Relaxed structures from a DFT study of the reaction O-H* + ZnCl2 → O-ZnCl* + HCl (first ligand exchange) on hydroxylated β-Ga2O3(010), with 5.8 terminal OH and 5.8 bridging OH per nm²

They can include metastable forms and reference structures, such as a clean host or a free molecule. Learned potentials proposed many of the starting structures, and made any amorphous part.

A slab (ClGa48H31O88Zn), relaxed in r2SCAN+rVV10 with the first 64 atoms held:
169
Lattice="11.595 0 0 -2.9132 11.8541 0 0 0 27.5" pbc="T T F"
H 0.086 2.013 6
H 5.876 2.017 6.003
H 3.481 5.823 6.08
H 9.279 5.826 6.08
H 0.776 6.104 6.14
H 6.575 6.106 6.142
H 3.143 9.469 6.338
H 8.938 9.467 6.337
O 2.661 6.245 6.365
O 8.458 6.245 6.366
O -0.102 5.953 6.536
O 5.697 5.956 6.537
O 2.764 10.25 6.752
O 8.56 10.249 6.751
O -0.211 1.915 6.909
O 5.583 1.913 6.912
H -0.789 7.461 7.334
H 5.008 7.463 7.335
H 4.661 0.448 7.402
H 10.461 0.448 7.402
H -1.98 11.414 7.382
H 3.818 11.414 7.382
H 4.384 3.201 7.571
H 10.173 3.206 7.567
Ga 0.117 4.928 8.009
Ga 5.914 4.929 8.009
Ga 2.827 6.977 7.999
Ga 8.624 6.977 8
O 1.466 0.061 8.066
O 7.263 0.061 8.067
O -1.32 7.886 8.054
O 4.477 7.888 8.054
O 1.3 11.826 8.139
O 7.098 11.827 8.137
O 1.547 3.789 8.156
O 7.344 3.789 8.156
O 4.306 3.982 8.152
O 10.102 3.982 8.155
O 1.374 8.075 8.207
O 7.172 8.075 8.207
Ga 1.709 9.922 8.244
Ga 7.506 9.922 8.243
Ga 1.116 1.959 8.26
Ga 6.912 1.959 8.261
Ga 2.921 4.041 9.534
Ga 8.717 4.042 9.535
Ga 4.236 1.048 9.645
Ga 10.034 1.049 9.644
O 2.686 2.036 9.598
O 8.483 2.036 9.598
O 0.06 5.902 9.586
O 5.857 5.903 9.587
O 2.857 5.961 9.554
O 8.654 5.961 9.555
Ga -0.029 7.827 9.558
Ga 5.768 7.827 9.558
O 0.17 9.835 9.603
O 5.967 9.835 9.604
Ga -1.381 10.825 9.586
Ga 4.416 10.825 9.586
O 2.834 9.941 9.747
O 8.632 9.941 9.747
O 0.026 1.931 9.768
O 5.823 1.93 9.769
O 4.146 3.974 11.048
O -1.293 7.882 11.049
O 4.506 7.875 11.039
O 1.537 3.845 11.135
O 7.34 3.85 11.134
O 9.947 3.984 11.05
Ga -0.035 4.843 11.072
Ga 5.758 4.833 11.064
Ga 2.897 7.001 11.077
Ga 8.695 7 11.079
O 1.327 8.011 11.142
O 7.129 8.012 11.135
O 4.398 11.823 11.148
O 4.275 0.045 11.185
O 10.071 0.048 11.187
Ga 1.329 1.864 11.22
Ga 7.129 1.873 11.222
Ga 1.545 9.988 11.205
Ga 7.351 9.991 11.21
O -1.396 11.808 11.161
Ga 2.979 4.039 12.563
Ga 8.781 4.048 12.565
O 0.042 5.906 12.576
O 5.849 5.892 12.562
O 2.808 5.958 12.597
O 8.62 5.968 12.608
Ga -0.13 7.824 12.58
Ga 5.675 7.808 12.564
O 5.887 9.799 12.641
Ga 4.353 1.066 12.722
Ga 10.145 1.061 12.734
O 0.173 1.906 12.743
O 5.966 1.93 12.748
O 2.773 2.052 12.659
O 8.573 2.065 12.658
O 0.102 9.799 12.671
O 2.724 9.932 12.708
O 8.506 9.94 12.741
Ga -1.474 10.808 12.72
Ga 4.326 10.819 12.698
O 4.298 3.99 14.001
O 10.084 3.999 14.003
O 4.384 7.826 14.009
Ga 0.078 4.882 14.086
Ga 5.877 4.896 14.087
Ga 2.796 6.953 14.149
O -1.401 7.863 14.057
O 7.031 7.941 14.143
O 4.266 0.029 14.245
O 1.635 3.902 14.156
O 7.425 3.898 14.182
Ga 8.599 6.979 14.153
O 1.238 7.944 14.184
Ga 1.525 9.949 14.221
Ga 7.211 9.953 14.214
O 4.366 11.835 14.239
O 10.054 0.026 14.252
Ga 1.398 1.883 14.26
Ga 7.209 1.892 14.26
O -1.431 11.803 14.287
Ga 3.203 4.002 15.509
Ga 9.003 3.989 15.518
Ga 5.471 7.853 15.537
O 0.003 1.97 15.624
O 2.769 2.172 15.63
O 8.572 2.156 15.645
O 0.116 5.922 15.62
O 5.919 5.96 15.602
Ga -0.277 7.821 15.564
O 5.831 9.686 15.598
O 5.835 1.912 15.725
O 2.861 5.876 15.678
O 8.663 5.885 15.674
O 0.074 9.712 15.669
O 8.514 9.837 15.68
O 2.759 9.877 15.677
Ga 4.193 1.034 15.781
Ga 10.001 1.004 15.825
Ga -1.464 10.75 15.819
Ga 4.349 10.774 15.776
H -0.053 2.745 16.214
H 5.695 2.741 16.234
H -0.351 5.442 16.345
H 5.47 5.474 16.33
H 3.405 6.395 16.364
H 9.169 6.386 16.379
H 7.991 10.114 16.459
O 4.558 4.007 16.839
O 10.317 4.04 16.879
O 4.419 7.445 17.01
O -1.474 7.631 16.963
Zn 1.531 10.024 17.176
O 10.252 0.026 17.317
O 4.071 0.084 17.356
H 7.022 0.631 17.35
H 3.92 8.143 17.448
O -1.384 11.541 17.437
O 4.546 11.627 17.361
H 3.115 0.123 17.633
H 6.454 11.684 17.677
H -2.258 11.843 17.727
H 10.021 3.926 17.786
H 4.277 4.034 17.758
H -1.047 7.726 17.822
Cl 1.419 8.281 18.453

A slab (ClGa48H31O88Zn), relaxed in r2SCAN+rVV10 with the first 64 atoms held:
169
Lattice="11.595 0 0 -2.9132 11.8541 0 0 0 27.5" pbc="T T F"
H 0.086 2.013 6
H 5.876 2.017 6.003
H 3.481 5.823 6.08
H 9.279 5.826 6.08
H 0.776 6.104 6.14
H 6.575 6.106 6.142
H 3.143 9.469 6.338
H 8.938 9.467 6.337
O 2.661 6.245 6.365
O 8.458 6.245 6.366
O -0.102 5.953 6.536
O 5.697 5.956 6.537
O 2.764 10.25 6.752
O 8.56 10.249 6.751
O -0.211 1.915 6.909
O 5.583 1.913 6.912
H -0.789 7.461 7.334
H 5.008 7.463 7.335
H 4.661 0.448 7.402
H 10.461 0.448 7.402
H -1.98 11.414 7.382
H 3.818 11.414 7.382
H 4.384 3.201 7.571
H 10.173 3.206 7.567
Ga 0.117 4.928 8.009
Ga 5.914 4.929 8.009
Ga 2.827 6.977 7.999
Ga 8.624 6.977 8
O 1.466 0.061 8.066
O 7.263 0.061 8.067
O -1.32 7.886 8.054
O 4.477 7.888 8.054
O 1.3 11.826 8.139
O 7.098 11.827 8.137
O 1.547 3.789 8.156
O 7.344 3.789 8.156
O 4.306 3.982 8.152
O 10.102 3.982 8.155
O 1.374 8.075 8.207
O 7.172 8.075 8.207
Ga 1.709 9.922 8.244
Ga 7.506 9.922 8.243
Ga 1.116 1.959 8.26
Ga 6.912 1.959 8.261
Ga 2.921 4.041 9.534
Ga 8.717 4.042 9.535
Ga 4.236 1.048 9.645
Ga 10.034 1.049 9.644
O 2.686 2.036 9.598
O 8.483 2.036 9.598
O 0.06 5.902 9.586
O 5.857 5.903 9.587
O 2.857 5.961 9.554
O 8.654 5.961 9.555
Ga -0.029 7.827 9.558
Ga 5.768 7.827 9.558
O 0.17 9.835 9.603
O 5.967 9.835 9.604
Ga -1.381 10.825 9.586
Ga 4.416 10.825 9.586
O 2.834 9.941 9.747
O 8.632 9.941 9.747
O 0.026 1.931 9.768
O 5.823 1.93 9.769
O 4.149 3.982 11.049
O -1.29 7.882 11.042
O 4.507 7.883 11.046
O 7.339 3.844 11.131
O 1.54 3.853 11.132
O 9.951 3.971 11.05
Ga -0.039 4.845 11.076
Ga 5.765 4.839 11.07
Ga 2.902 7.004 11.074
Ga 8.693 7.008 11.064
O 1.33 8.011 11.146
O 7.126 8.017 11.136
O 4.269 0.045 11.186
O 10.077 0.048 11.187
Ga 1.328 1.873 11.214
Ga 7.127 1.865 11.222
Ga 1.553 9.991 11.214
Ga 7.341 9.992 11.208
O -1.403 11.817 11.154
O 4.394 11.811 11.158
Ga 8.781 4.036 12.563
Ga 2.98 4.055 12.561
O 0.039 5.892 12.594
O 5.846 5.904 12.569
O 2.814 5.973 12.599
O 8.628 5.956 12.567
Ga -0.126 7.813 12.567
Ga 5.671 7.823 12.578
O 5.884 9.814 12.646
Ga 4.35 1.066 12.727
Ga 10.15 1.062 12.731
O 0.166 1.935 12.743
O 5.973 1.899 12.745
O 8.573 2.049 12.654
O 2.773 2.063 12.652
O 0.095 9.797 12.653
O 8.501 9.944 12.74
Ga -1.477 10.805 12.7
Ga 4.315 10.825 12.725
O 2.704 9.945 12.752
O 4.284 4.009 14.003
O 10.081 3.954 14.032
O 4.389 7.849 14.046
O -1.401 7.866 14.032
O 7.402 3.869 14.135
Ga 0.057 4.854 14.104
Ga 5.876 4.893 14.086
Ga 8.594 6.977 14.103
O 7.029 7.957 14.13
Ga 1.418 1.901 14.227
O 1.64 3.917 14.156
Ga 2.808 6.962 14.15
O 1.245 7.943 14.187
Ga 1.44 9.977 14.236
Ga 7.228 9.965 14.219
O -1.434 11.825 14.244
O 4.253 0.044 14.253
O 10.087 0.048 14.267
Ga 7.216 1.876 14.268
O 4.378 11.815 14.29
Ga 3.198 4 15.514
Ga 8.909 4.058 15.497
O 8.637 5.907 15.544
Ga -0.264 7.847 15.514
O 2.769 2.164 15.632
O 8.614 2.201 15.644
O 0.067 5.923 15.63
O 5.906 5.938 15.614
Ga 5.52 7.848 15.554
O 0.034 9.708 15.607
O 5.87 9.699 15.596
O 0.078 2.031 15.711
O 5.826 1.959 15.655
O 2.843 5.892 15.69
O 8.561 9.816 15.704
O 2.733 9.913 15.714
Ga 4.21 1.03 15.82
Ga 10.041 1.065 15.821
Ga -1.429 10.799 15.785
Ga 4.401 10.768 15.846
H 5.755 2.75 16.222
H 5.443 5.464 16.342
H -0.365 5.489 16.387
H 3.38 6.4 16.373
H 0.632 1.764 16.465
H 8.013 10.097 16.463
H 2.21 10.215 16.485
O 4.516 4.036 16.87
O 4.332 7.638 16.968
O 9.701 4.471 17.225
O -1.085 7.62 17.208
O 4.366 0.033 17.312
O 10.261 0.087 17.323
O -1.425 11.727 17.337
Zn 8.936 6.397 17.373
O 4.591 11.593 17.428
H 6.684 0.147 17.726
H -1.16 8.423 17.732
H -2.323 11.742 17.709
H 0.581 11.774 17.72
H 6.469 11.766 17.705
H 4.227 3.94 17.781
H 4.796 7.565 17.809
H 9.742 3.792 17.905
Cl 7.351 7.213 18.593

A slab (ClGa48H31O88Zn), relaxed in r2SCAN+rVV10 with the first 64 atoms held:
169
Lattice="11.595 0 0 -2.9132 11.8541 0 0 0 27.5" pbc="T T F"
H 0.086 2.013 6
H 5.876 2.017 6.003
H 3.481 5.823 6.08
H 9.279 5.826 6.08
H 0.776 6.104 6.14
H 6.575 6.106 6.142
H 3.143 9.469 6.338
H 8.938 9.467 6.337
O 2.661 6.245 6.365
O 8.458 6.245 6.366
O -0.102 5.953 6.536
O 5.697 5.956 6.537
O 2.764 10.25 6.752
O 8.56 10.249 6.751
O -0.211 1.915 6.909
O 5.583 1.913 6.912
H -0.789 7.461 7.334
H 5.008 7.463 7.335
H 4.661 0.448 7.402
H 10.461 0.448 7.402
H -1.98 11.414 7.382
H 3.818 11.414 7.382
H 4.384 3.201 7.571
H 10.173 3.206 7.567
Ga 0.117 4.928 8.009
Ga 5.914 4.929 8.009
Ga 2.827 6.977 7.999
Ga 8.624 6.977 8
O 1.466 0.061 8.066
O 7.263 0.061 8.067
O -1.32 7.886 8.054
O 4.477 7.888 8.054
O 1.3 11.826 8.139
O 7.098 11.827 8.137
O 1.547 3.789 8.156
O 7.344 3.789 8.156
O 4.306 3.982 8.152
O 10.102 3.982 8.155
O 1.374 8.075 8.207
O 7.172 8.075 8.207
Ga 1.709 9.922 8.244
Ga 7.506 9.922 8.243
Ga 1.116 1.959 8.26
Ga 6.912 1.959 8.261
Ga 2.921 4.041 9.534
Ga 8.717 4.042 9.535
Ga 4.236 1.048 9.645
Ga 10.034 1.049 9.644
O 2.686 2.036 9.598
O 8.483 2.036 9.598
O 0.06 5.902 9.586
O 5.857 5.903 9.587
O 2.857 5.961 9.554
O 8.654 5.961 9.555
Ga -0.029 7.827 9.558
Ga 5.768 7.827 9.558
O 0.17 9.835 9.603
O 5.967 9.835 9.604
Ga -1.381 10.825 9.586
Ga 4.416 10.825 9.586
O 2.834 9.941 9.747
O 8.632 9.941 9.747
O 0.026 1.931 9.768
O 5.823 1.93 9.769
O 4.148 3.974 11.049
O -1.29 7.878 11.042
O 4.504 7.888 11.042
O 7.339 3.842 11.133
O 1.54 3.851 11.141
O 9.943 3.977 11.059
Ga -0.041 4.84 11.075
Ga 5.764 4.834 11.064
Ga 2.9 7.004 11.066
Ga 8.696 7.001 11.073
O 1.33 8.012 11.138
O 7.13 8.015 11.134
O 4.274 0.049 11.189
O 10.075 0.048 11.186
Ga 1.326 1.873 11.223
Ga 7.128 1.869 11.219
Ga 1.548 9.992 11.21
Ga 7.349 9.994 11.213
O -1.399 11.82 11.154
O 4.392 11.813 11.158
Ga 2.984 4.045 12.563
Ga 8.781 4.038 12.587
O 0.046 5.894 12.582
O 5.827 5.897 12.557
O 2.822 5.969 12.592
O 8.613 5.958 12.588
Ga -0.124 7.816 12.567
Ga 5.683 7.816 12.559
O 0.094 9.809 12.645
O 5.897 9.802 12.644
Ga 4.347 1.067 12.729
Ga 10.155 1.055 12.734
O 8.575 2.044 12.655
O 2.77 2.062 12.663
O 2.707 9.936 12.741
O 8.513 9.957 12.741
Ga -1.472 10.822 12.71
Ga 4.324 10.803 12.709
O 0.171 1.922 12.752
O 5.968 1.918 12.75
O 4.26 3.993 14.023
O -1.408 7.854 14.019
O 4.402 7.898 14.041
O 7.44 3.895 14.148
O 10.054 4.013 14.051
Ga 0.046 4.892 14.111
Ga 5.869 4.863 14.077
Ga 8.611 6.947 14.132
Ga 2.819 7.016 14.099
O 1.24 7.954 14.144
O 7.086 7.977 14.122
Ga 7.229 1.881 14.237
O 1.611 3.908 14.198
Ga 1.441 9.962 14.221
Ga 7.258 9.964 14.235
O 4.292 0.04 14.261
O 10.065 0.028 14.259
Ga 1.408 1.891 14.272
O -1.42 11.83 14.267
O 4.369 11.8 14.271
Ga 3.139 4.01 15.51
O 5.88 5.944 15.505
Ga 5.608 7.789 15.488
Ga -0.3 7.856 15.533
O 8.568 2.143 15.632
O 2.816 2.158 15.634
Ga 8.937 4.003 15.589
O 2.845 5.938 15.621
O 0.108 5.963 15.625
O 5.857 9.649 15.615
O 0.06 9.702 15.592
O 0.034 1.954 15.673
O 5.846 2.058 15.659
O 8.652 5.919 15.683
O 2.757 9.818 15.717
Ga 4.263 1.043 15.814
Ga 10.008 1.027 15.824
O 8.55 9.913 15.753
Ga 4.401 10.748 15.804
Ga -1.388 10.808 15.816
H -0.077 2.762 16.215
H -0.362 5.471 16.343
H 3.248 6.361 16.396
H 9.177 6.419 16.373
H 6.336 2.164 16.489
H 2.229 10.17 16.462
H 8.011 10.334 16.467
O 10.35 4.034 16.853
O -1.345 7.546 17.032
O 3.956 4.244 17.215
O 4.494 0.078 17.322
Zn 5.586 5.398 17.307
O 4.93 7.34 17.268
O 7.29 11.828 17.278
H -1.719 8.33 17.444
O -1.184 11.548 17.442
O 4.493 11.543 17.417
H 0.938 0.17 17.722
H 4.011 3.441 17.742
H 6.419 11.695 17.689
H 0.699 11.755 17.698
H 3.611 11.77 17.745
H 10.036 4.051 17.763
H 4.887 8.013 17.954
Cl 7.21 4.133 18.08
